Relaxed structures from a DFT study of CH2CHCH adsorbed on Ir(211)

They can include metastable forms and reference structures, such as a clean host or a free molecule. Learned potentials proposed many of the starting structures, and made any amorphous part.

A slab (C3H4Ir72), relaxed in rev-vdW-DF2 with the first 36 atoms held:
79
Lattice="10.5678 0 0 -2.1136 10.3543 0 0 0 25" pbc="T T F"
Ir 9.511 0.863 6
Ir 7.397 2.589 6
Ir 5.284 4.314 6
Ir 3.17 6.04 6
Ir 1.057 7.766 6
Ir -1.057 9.492 6
Ir 3.523 0 6.788
Ir 1.409 1.726 6.788
Ir -0.705 3.451 6.788
Ir 7.75 5.177 6.788
Ir 5.636 6.903 6.788
Ir 3.523 8.629 6.788
Ir 5.988 0.863 7.575
Ir 3.875 2.589 7.575
Ir 1.761 4.314 7.575
Ir -0.352 6.04 7.575
Ir 8.102 7.766 7.575
Ir 5.988 9.492 7.575
Ir 0 0 8.363
Ir 8.454 1.726 8.363
Ir 6.341 3.451 8.363
Ir 4.227 5.177 8.363
Ir 2.114 6.903 8.363
Ir 0 8.629 8.363
Ir 2.466 0.863 9.151
Ir 0.352 2.589 9.151
Ir 8.806 4.314 9.151
Ir 6.693 6.04 9.151
Ir 4.579 7.766 9.151
Ir 2.466 9.492 9.151
Ir 7.045 0 9.938
Ir 4.932 1.726 9.938
Ir 2.818 3.451 9.938
Ir 0.705 5.177 9.938
Ir -1.409 6.903 9.938
Ir 7.045 8.629 9.938
Ir 9.497 0.846 10.72
Ir 7.384 2.572 10.712
Ir 5.269 4.302 10.72
Ir 3.152 6.025 10.723
Ir 1.039 7.749 10.723
Ir -1.069 9.477 10.721
Ir 1.397 1.699 11.476
Ir 9.849 3.426 11.453
Ir 7.725 5.149 11.46
Ir 5.613 6.883 11.458
Ir 3.496 8.612 11.459
Ir 1.381 10.337 11.475
Ir 5.992 0.87 12.238
Ir 3.88 2.583 12.269
Ir 1.785 4.309 12.278
Ir -0.337 6.039 12.26
Ir 8.106 7.774 12.256
Ir 5.985 9.505 12.261
Ir 10.555 -0.001 13.136
Ir 8.441 1.734 13.14
Ir 6.331 3.449 13.139
Ir 4.229 5.18 13.132
Ir -0.004 8.629 13.143
Ir 2.117 6.911 13.151
Ir 0.298 2.593 13.762
Ir 8.784 4.31 13.779
Ir 6.682 6.037 13.779
Ir 4.57 7.759 13.782
Ir 2.463 9.49 13.778
Ir 2.424 0.835 13.863
Ir 0.628 5.112 14.502
Ir 9.103 6.835 14.5
Ir 6.984 8.562 14.501
Ir 4.867 10.295 14.496
Ir 4.939 1.677 14.581
Ir 2.737 3.401 14.576
C 2.153 0.852 15.979
C 4.013 2.562 16.129
H 1.094 0.699 16.223
H 2.759 0.01 16.351
C 2.672 2.177 16.43
H 4.541 3.299 16.747
H 2.14 2.685 17.245

A slab (C3H4Ir72), relaxed in rev-vdW-DF2 with the first 36 atoms held:
79
Lattice="10.5678 0 0 -2.1136 10.3543 0 0 0 25" pbc="T T F"
Ir 9.511 0.863 6
Ir 7.397 2.589 6
Ir 5.284 4.314 6
Ir 3.17 6.04 6
Ir 1.057 7.766 6
Ir -1.057 9.492 6
Ir 3.523 0 6.788
Ir 1.409 1.726 6.788
Ir -0.705 3.451 6.788
Ir 7.75 5.177 6.788
Ir 5.636 6.903 6.788
Ir 3.523 8.629 6.788
Ir 5.988 0.863 7.575
Ir 3.875 2.589 7.575
Ir 1.761 4.314 7.575
Ir -0.352 6.04 7.575
Ir 8.102 7.766 7.575
Ir 5.988 9.492 7.575
Ir 0 0 8.363
Ir 8.454 1.726 8.363
Ir 6.341 3.451 8.363
Ir 4.227 5.177 8.363
Ir 2.114 6.903 8.363
Ir 0 8.629 8.363
Ir 2.466 0.863 9.151
Ir 0.352 2.589 9.151
Ir 8.806 4.314 9.151
Ir 6.693 6.04 9.151
Ir 4.579 7.766 9.151
Ir 2.466 9.492 9.151
Ir 7.045 0 9.938
Ir 4.932 1.726 9.938
Ir 2.818 3.451 9.938
Ir 0.705 5.177 9.938
Ir -1.409 6.903 9.938
Ir 7.045 8.629 9.938
Ir 9.494 0.842 10.718
Ir 7.383 2.564 10.719
Ir 5.271 4.293 10.716
Ir 3.151 6.022 10.71
Ir 1.04 7.747 10.718
Ir -1.072 9.473 10.718
Ir 1.391 1.704 11.454
Ir 9.845 3.422 11.456
Ir 7.736 5.154 11.456
Ir 5.615 6.875 11.455
Ir 3.5 8.608 11.453
Ir 1.393 10.332 11.458
Ir 5.969 0.886 12.299
Ir 3.884 2.592 12.279
Ir 1.774 4.316 12.259
Ir -0.339 6.04 12.261
Ir 8.112 7.771 12.252
Ir 5.985 9.504 12.259
Ir 8.449 1.725 13.141
Ir 6.357 3.463 13.111
Ir 4.226 5.181 13.101
Ir 2.114 6.892 13.138
Ir 0.004 8.632 13.159
Ir 8.453 10.352 13.152
Ir 2.424 0.843 13.758
Ir 0.335 2.568 13.777
Ir 8.801 4.304 13.779
Ir 6.691 6.032 13.774
Ir 4.577 7.742 13.777
Ir 2.466 9.443 13.759
Ir 0.65 5.094 14.501
Ir 9.108 6.827 14.501
Ir 6.991 8.559 14.498
Ir 4.896 10.248 14.501
Ir 4.925 1.632 14.618
Ir 2.749 3.409 14.569
C 4.219 3.377 15.932
H 4.777 4.321 16.016
H 3.124 0.851 16.511
C 4.206 0.984 16.583
C 4.747 2.301 16.7
H 4.741 0.161 17.06
H 5.664 2.468 17.276

A slab (C3H4Ir72), relaxed in rev-vdW-DF2 with the first 36 atoms held:
79
Lattice="10.5678 0 0 -2.1136 10.3543 0 0 0 25" pbc="T T F"
Ir 9.511 0.863 6
Ir 7.397 2.589 6
Ir 5.284 4.314 6
Ir 3.17 6.04 6
Ir 1.057 7.766 6
Ir -1.057 9.492 6
Ir 3.523 0 6.788
Ir 1.409 1.726 6.788
Ir -0.705 3.451 6.788
Ir 7.75 5.177 6.788
Ir 5.636 6.903 6.788
Ir 3.523 8.629 6.788
Ir 5.988 0.863 7.575
Ir 3.875 2.589 7.575
Ir 1.761 4.314 7.575
Ir -0.352 6.04 7.575
Ir 8.102 7.766 7.575
Ir 5.988 9.492 7.575
Ir 0 0 8.363
Ir 8.454 1.726 8.363
Ir 6.341 3.451 8.363
Ir 4.227 5.177 8.363
Ir 2.114 6.903 8.363
Ir 0 8.629 8.363
Ir 2.466 0.863 9.151
Ir 0.352 2.589 9.151
Ir 8.806 4.314 9.151
Ir 6.693 6.04 9.151
Ir 4.579 7.766 9.151
Ir 2.466 9.492 9.151
Ir 7.045 0 9.938
Ir 4.932 1.726 9.938
Ir 2.818 3.451 9.938
Ir 0.705 5.177 9.938
Ir -1.409 6.903 9.938
Ir 7.045 8.629 9.938
Ir 9.495 0.847 10.716
Ir 7.383 2.571 10.722
Ir 5.269 4.296 10.719
Ir 3.156 6.018 10.716
Ir 1.041 7.744 10.72
Ir -1.076 9.473 10.718
Ir 1.388 1.703 11.455
Ir 9.843 3.429 11.459
Ir 7.731 5.152 11.458
Ir 5.618 6.877 11.456
Ir 3.502 8.601 11.456
Ir 1.385 10.326 11.458
Ir 5.994 0.869 12.254
Ir 3.879 2.596 12.255
Ir 1.765 4.328 12.266
Ir -0.342 6.053 12.28
Ir 8.11 7.772 12.263
Ir 5.996 9.495 12.255
Ir 0 0.003 13.146
Ir 8.456 1.724 13.144
Ir 6.342 3.454 13.144
Ir 4.227 5.178 13.144
Ir 2.116 6.901 13.136
Ir -0.001 8.631 13.121
Ir 2.455 0.845 13.774
Ir 0.346 2.564 13.781
Ir 8.799 4.305 13.786
Ir 6.673 6.033 13.783
Ir 4.562 7.75 13.776
Ir 2.457 9.481 13.774
Ir 4.871 1.649 14.5
Ir 2.779 3.359 14.495
Ir 0.658 5.084 14.537
Ir 9.088 6.84 14.55
Ir 6.962 8.574 14.495
Ir 4.868 10.28 14.5
C -0.692 7.617 16.197
C 1.019 5.812 16.466
H -1.087 8.574 16.56
H 2.05 5.684 16.82
C 0.431 7.108 16.79
H 0.391 4.979 16.867
H 0.934 7.709 17.562
